Relaxed structures from a DFT study of O on N's site next to P on Si's site in Si3N4 (P63/m)

They can include metastable forms, forms that only their symmetry keeps from distorting, and reference structures, such as a clean host or a free molecule. Many lattices were held, and may come from another functional. Learned potentials proposed many of the starting structures, and made any amorphous part.

A supercell with the defect (47 N, 1 O, 1 P and 35 Si atoms), relaxed in r2SCAN:
84
Lattice="3.8027 -6.5865 -5.8122 3.8027 6.5865 -5.8122 7.6055 0 5.8122" pbc="T T T"
N 6.234 -1.966 -9.449
N 9.988 -0.199 -9.44
N 6.614 2.149 -9.396
Si 5.386 -1.53 -7.996
Si 10.031 -1.163 -8
Si 7.413 2.632 -7.906
Si 5.123 1.123 -6.552
Si 7.814 -2.671 -6.536
N 6.226 -1.961 -6.536
N 10.022 -0.209 -6.548
Si 9.877 1.523 -6.546
N 6.642 1.985 -6.481
N 5.186 -4.609 -5.076
Si 3.595 -3.925 -5.055
N 3.789 -2.21 -5.066
N 8.635 -2.193 -5.085
N 11.41 -2.195 -5.103
Si 5.376 -1.532 -5.082
Si 13 -1.519 -5.091
Si 10.027 -1.156 -5.09
N 5.073 0.182 -5.086
N 12.828 0.206 -5.087
P 7.462 1.26 -5.086
N 9.024 1.994 -5.09
N 4.848 4.409 -5.087
O 7.634 4.598 -5.086
Si 6.233 5.451 -5.085
N 6.639 1.989 -3.691
Si 6.021 -5.062 -3.625
N 7.611 -4.384 -3.627
N 10.398 -4.398 -3.639
Si 7.81 -2.665 -3.633
N 6.217 -1.965 -3.626
N 2.39 -0.204 -3.624
N 10.013 -0.205 -3.636
Si 5.121 1.12 -3.618
Si 12.809 1.149 -3.63
Si 9.874 1.525 -3.633
N 3.793 2.208 -3.628
N 11.441 2.209 -3.648
Si 4.021 3.921 -3.638
N 10.023 4.615 -3.643
Si 7.413 2.643 -2.269
N 5.213 -4.606 -2.16
Si 11.199 -3.912 -2.177
N 8.615 -2.158 -2.179
N 11.402 -2.201 -2.174
Si 5.368 -1.54 -2.165
Si 2.419 -1.159 -2.171
Si 10.028 -1.151 -2.181
N 5.14 0.178 -2.162
N 12.756 0.184 -2.195
N 9.011 1.976 -2.203
N 4.824 4.406 -2.18
N 7.6 4.371 -2.24
Si 9.19 5.061 -2.191
N 3.78 -2.229 -2.121
N 6.604 2.173 -0.782
Si 9.009 -5.434 -0.726
N 7.639 -4.377 -0.721
N 10.407 -4.419 -0.714
Si 7.814 -2.656 -0.724
N 6.216 -1.975 -0.716
N 2.372 -0.199 -0.727
N 9.997 -0.201 -0.728
Si 5.191 1.163 -0.734
Si 2.211 1.525 -0.723
Si 9.811 1.525 -0.734
N 3.803 2.2 -0.726
N 11.403 2.21 -0.738
Si 11.623 3.923 -0.723
N 10.032 4.618 -0.732
N 8.62 -2.156 0.727
Si 5.391 -1.489 0.727
Si 10.031 -1.147 0.73
N 5.264 0.241 0.726
N 8.978 1.97 0.719
Si 7.39 2.674 0.697
Si 7.815 -2.659 2.175
Si 5.197 1.17 2.179
Si 9.806 1.523 2.181
N 8.621 -2.176 3.633
N 5.216 0.206 3.629
N 8.982 1.978 3.634

A supercell with the defect (47 N, 1 O, 1 P and 35 Si atoms), relaxed in HSE06:
84
Lattice="3.8027 -6.5865 -5.8122 3.8027 6.5865 -5.8122 7.6055 0 5.8122" pbc="T T T"
N 6.233 -1.968 -9.451
N 9.989 -0.197 -9.441
N 6.614 2.148 -9.396
Si 5.386 -1.531 -7.998
Si 10.032 -1.162 -8.002
Si 7.412 2.63 -7.905
Si 5.124 1.121 -6.552
Si 7.815 -2.67 -6.536
N 6.226 -1.963 -6.537
N 10.021 -0.21 -6.549
Si 9.875 1.523 -6.545
N 6.646 1.977 -6.48
N 5.186 -4.608 -5.076
Si 3.593 -3.925 -5.055
N 3.789 -2.211 -5.066
N 8.635 -2.191 -5.084
N 11.409 -2.195 -5.105
Si 5.377 -1.534 -5.083
Si 12.999 -1.52 -5.092
Si 10.026 -1.155 -5.091
N 5.076 0.181 -5.086
N 12.827 0.206 -5.086
P 7.458 1.256 -5.085
N 9.019 1.986 -5.088
N 4.848 4.413 -5.086
O 7.636 4.605 -5.085
Si 6.235 5.454 -5.086
N 6.643 1.98 -3.692
Si 6.021 -5.059 -3.625
N 7.611 -4.382 -3.625
N 10.398 -4.397 -3.64
Si 7.811 -2.664 -3.631
N 6.216 -1.966 -3.627
N 2.393 -0.203 -3.625
N 10.012 -0.206 -3.637
Si 5.121 1.118 -3.617
Si 12.807 1.148 -3.63
Si 9.874 1.524 -3.633
N 3.795 2.209 -3.628
N 11.44 2.209 -3.648
Si 4.021 3.921 -3.638
N 10.024 4.616 -3.644
Si 7.413 2.642 -2.27
N 5.212 -4.606 -2.159
Si 11.198 -3.912 -2.177
N 8.616 -2.158 -2.178
N 11.401 -2.201 -2.174
Si 5.368 -1.542 -2.165
Si 2.421 -1.157 -2.171
Si 10.029 -1.151 -2.181
N 5.139 0.177 -2.161
N 12.755 0.183 -2.195
N 9.011 1.976 -2.201
N 4.824 4.407 -2.18
N 7.599 4.369 -2.244
Si 9.189 5.06 -2.192
N 3.779 -2.23 -2.119
N 6.602 2.174 -0.784
Si 9.007 -5.434 -0.725
N 7.638 -4.377 -0.719
N 10.406 -4.419 -0.714
Si 7.815 -2.656 -0.722
N 6.217 -1.973 -0.717
N 2.374 -0.197 -0.729
N 10 -0.199 -0.729
Si 5.189 1.164 -0.734
Si 2.211 1.527 -0.723
Si 9.813 1.527 -0.733
N 3.803 2.202 -0.725
N 11.405 2.211 -0.737
Si 11.624 3.925 -0.723
N 10.031 4.618 -0.733
N 8.622 -2.156 0.727
Si 5.392 -1.485 0.726
Si 10.033 -1.146 0.729
N 5.263 0.244 0.726
N 8.978 1.971 0.72
Si 7.389 2.675 0.695
Si 7.816 -2.659 2.176
Si 5.195 1.171 2.18
Si 9.808 1.525 2.181
N 8.621 -2.175 3.633
N 5.214 0.205 3.63
N 8.982 1.979 3.635

A supercell with the defect (47 N, 1 O, 1 P and 35 Si atoms), relaxed in PBEsol:
84
Lattice="3.8027 -6.5865 -5.8122 3.8027 6.5865 -5.8122 7.6055 0 5.8122" pbc="T T T"
N 6.241 -1.976 -9.449
N 9.996 -0.188 -9.441
N 6.601 2.146 -9.395
Si 5.391 -1.543 -7.997
Si 10.039 -1.149 -7.999
Si 7.396 2.633 -7.905
Si 5.116 1.113 -6.554
Si 7.829 -2.674 -6.537
N 6.237 -1.968 -6.537
N 10.02 -0.193 -6.547
Si 9.866 1.543 -6.543
N 6.635 1.977 -6.478
N 5.177 -4.597 -5.077
Si 3.578 -3.922 -5.054
N 3.79 -2.208 -5.066
N 8.649 -2.192 -5.085
N 11.406 -2.194 -5.103
Si 5.385 -1.546 -5.082
Si 13.003 -1.533 -5.09
Si 10.032 -1.141 -5.09
N 5.075 0.172 -5.087
N 12.82 0.194 -5.087
P 7.452 1.241 -5.086
N 9.006 2.018 -5.09
N 4.859 4.416 -5.086
O 7.629 4.565 -5.085
Si 6.246 5.456 -5.085
N 6.632 1.981 -3.694
N 11.44 2.212 -3.651
Si 6.015 -5.048 -3.626
N 7.611 -4.384 -3.627
N 10.384 -4.403 -3.64
Si 7.827 -2.668 -3.632
N 6.228 -1.973 -3.627
N 2.397 -0.188 -3.624
N 10.01 -0.188 -3.637
Si 5.113 1.11 -3.616
Si 12.797 1.138 -3.631
Si 9.864 1.546 -3.636
N 3.795 2.211 -3.628
Si 4.035 3.922 -3.639
N 10.03 4.603 -3.642
Si 7.395 2.645 -2.27
N 5.204 -4.592 -2.162
Si 11.182 -3.91 -2.177
N 8.629 -2.154 -2.179
N 11.4 -2.2 -2.174
Si 5.374 -1.557 -2.166
Si 2.432 -1.144 -2.171
Si 10.037 -1.135 -2.181
N 5.129 0.163 -2.162
N 12.744 0.171 -2.197
N 9.002 1.993 -2.202
N 4.838 4.408 -2.181
N 7.597 4.371 -2.238
Si 9.194 5.046 -2.189
N 3.779 -2.23 -2.121
N 6.59 2.167 -0.783
Si 8.997 -5.446 -0.726
N 7.639 -4.375 -0.719
N 10.393 -4.421 -0.713
Si 7.83 -2.656 -0.723
N 6.224 -1.987 -0.717
N 2.381 -0.188 -0.725
N 10.003 -0.183 -0.729
Si 5.179 1.148 -0.733
Si 2.205 1.538 -0.722
Si 9.807 1.544 -0.734
N 3.803 2.199 -0.725
N 11.405 2.215 -0.739
Si 11.638 3.926 -0.723
N 10.038 4.609 -0.731
N 8.635 -2.149 0.727
Si 5.39 -1.513 0.727
Si 10.042 -1.131 0.729
N 5.254 0.221 0.726
N 8.969 1.985 0.72
Si 7.372 2.677 0.696
Si 7.831 -2.658 2.175
Si 5.185 1.154 2.179
Si 9.801 1.541 2.18
N 8.635 -2.169 3.633
N 5.208 0.192 3.63
N 8.973 1.99 3.635

A supercell with the defect (47 N, 1 O, 1 P and 35 Si atoms), relaxed in RPBE:
84
Lattice="3.8027 -6.5865 -5.8122 3.8027 6.5865 -5.8122 7.6055 0 5.8122" pbc="T T T"
N 6.243 -1.97 -9.449
N 9.991 -0.19 -9.441
N 6.606 2.142 -9.395
Si 5.391 -1.54 -7.996
Si 10.037 -1.15 -7.999
Si 7.399 2.63 -7.905
Si 5.118 1.116 -6.554
Si 7.827 -2.673 -6.536
N 6.237 -1.964 -6.536
N 10.019 -0.194 -6.547
Si 9.868 1.541 -6.542
N 6.635 1.982 -6.478
N 5.177 -4.602 -5.077
Si 3.58 -3.925 -5.054
N 3.788 -2.21 -5.066
N 8.646 -2.189 -5.085
N 11.407 -2.195 -5.103
Si 5.382 -1.544 -5.082
Si 13.004 -1.53 -5.09
Si 10.032 -1.143 -5.09
N 5.072 0.173 -5.086
N 12.825 0.196 -5.087
P 7.455 1.236 -5.086
N 9.01 2.023 -5.09
N 4.857 4.415 -5.086
O 7.628 4.56 -5.085
Si 6.243 5.454 -5.085
N 6.631 1.986 -3.694
Si 6.015 -5.051 -3.626
N 7.611 -4.385 -3.627
N 10.388 -4.406 -3.64
Si 7.824 -2.667 -3.632
N 6.228 -1.969 -3.627
N 2.392 -0.191 -3.624
N 10.008 -0.19 -3.638
Si 5.115 1.113 -3.616
Si 12.8 1.139 -3.631
Si 9.866 1.543 -3.636
N 3.794 2.212 -3.628
N 11.442 2.213 -3.65
Si 4.033 3.923 -3.639
N 10.03 4.607 -3.642
Si 7.398 2.643 -2.269
N 5.205 -4.597 -2.162
Si 11.185 -3.912 -2.177
N 8.624 -2.15 -2.18
N 11.4 -2.2 -2.174
Si 5.374 -1.554 -2.166
Si 2.429 -1.146 -2.171
Si 10.035 -1.137 -2.182
N 5.133 0.165 -2.163
N 12.748 0.174 -2.196
N 9.002 1.988 -2.202
N 4.834 4.411 -2.18
N 7.597 4.37 -2.239
Si 9.194 5.048 -2.189
N 3.779 -2.23 -2.121
N 6.594 2.164 -0.783
Si 9.001 -5.445 -0.726
N 7.641 -4.375 -0.721
N 10.398 -4.425 -0.713
Si 7.828 -2.654 -0.724
N 6.224 -1.982 -0.717
N 2.375 -0.19 -0.725
N 9.997 -0.186 -0.729
Si 5.182 1.149 -0.733
Si 2.205 1.535 -0.722
Si 9.806 1.541 -0.734
N 3.803 2.199 -0.724
N 11.404 2.215 -0.739
Si 11.636 3.928 -0.723
N 10.039 4.614 -0.731
N 8.63 -2.146 0.726
Si 5.39 -1.51 0.727
Si 10.039 -1.133 0.729
N 5.259 0.222 0.726
N 8.969 1.979 0.72
Si 7.375 2.675 0.696
Si 7.828 -2.656 2.175
Si 5.188 1.155 2.179
Si 9.801 1.537 2.181
N 8.631 -2.167 3.633
N 5.213 0.193 3.63
N 8.973 1.985 3.636
